Relaxed point defects in PtCu2ZnBe8 (R3m)

Each is one defect in a periodic cell, named by the atoms that it adds and removes. Nearby atoms may have rearranged, and its site needn't be the most stable one. Unless it was free, the lattice is the bulk crystal's, which may come from another functional.

One interstitial H atom (Be24Cu6HPt3Zn3), relaxed in r2SCAN with the lattice free:
37
Lattice="0 2.4818 -7.0455 0 -7.4524 -0.0025 -6.4543 -18.631 -0.0061" pbc="T T T"
Be -3.263 -14.309 -5.808
Be -1.041 -6.857 -5.806
Be -2.152 -4.94 -5.784
Be -6.449 -19.893 -5.691
Be -5.364 -18.012 -5.69
Be -4.309 -16.167 -5.69
Be -5.395 -14.286 -5.689
Be -3.242 -10.553 -5.676
Be -1.062 -3.1 -5.674
H -2.152 -6.222 -5.002
Cu -6.425 -23.587 -4.335
Cu -4.334 -12.408 -4.331
Cu -2.152 -8.734 -4.34
Be -6.449 -18.635 -3.977
Be -4.309 -14.909 -3.976
Be -2.152 -11.183 -3.967
Cu -4.304 -17.392 -3.54
Cu -0.001 -2.487 -3.535
Cu -2.152 -6.208 -3.366
Be -3.232 -15.53 -2.263
Be -2.152 -9.939 -2.262
Be -1.073 -8.077 -2.261
Be -6.453 -24.846 -2.247
Be -5.38 -19.255 -2.246
Be -5.378 -15.529 -2.245
Be -4.306 -13.667 -2.243
Be -3.228 -11.797 -2.237
Be -1.076 -4.345 -2.235
Zn -6.437 -21.129 -0.974
Zn -4.321 -17.403 -0.972
Zn -2.152 -6.191 -0.89
Be -2.152 -8.692 -0.499
Be -4.305 -12.42 -0.425
Be 0 -4.968 -0.422
Pt -4.289 -14.921 -0.007
Pt -2.152 -11.154 -0.003
Pt -0.015 -7.469 -0.005
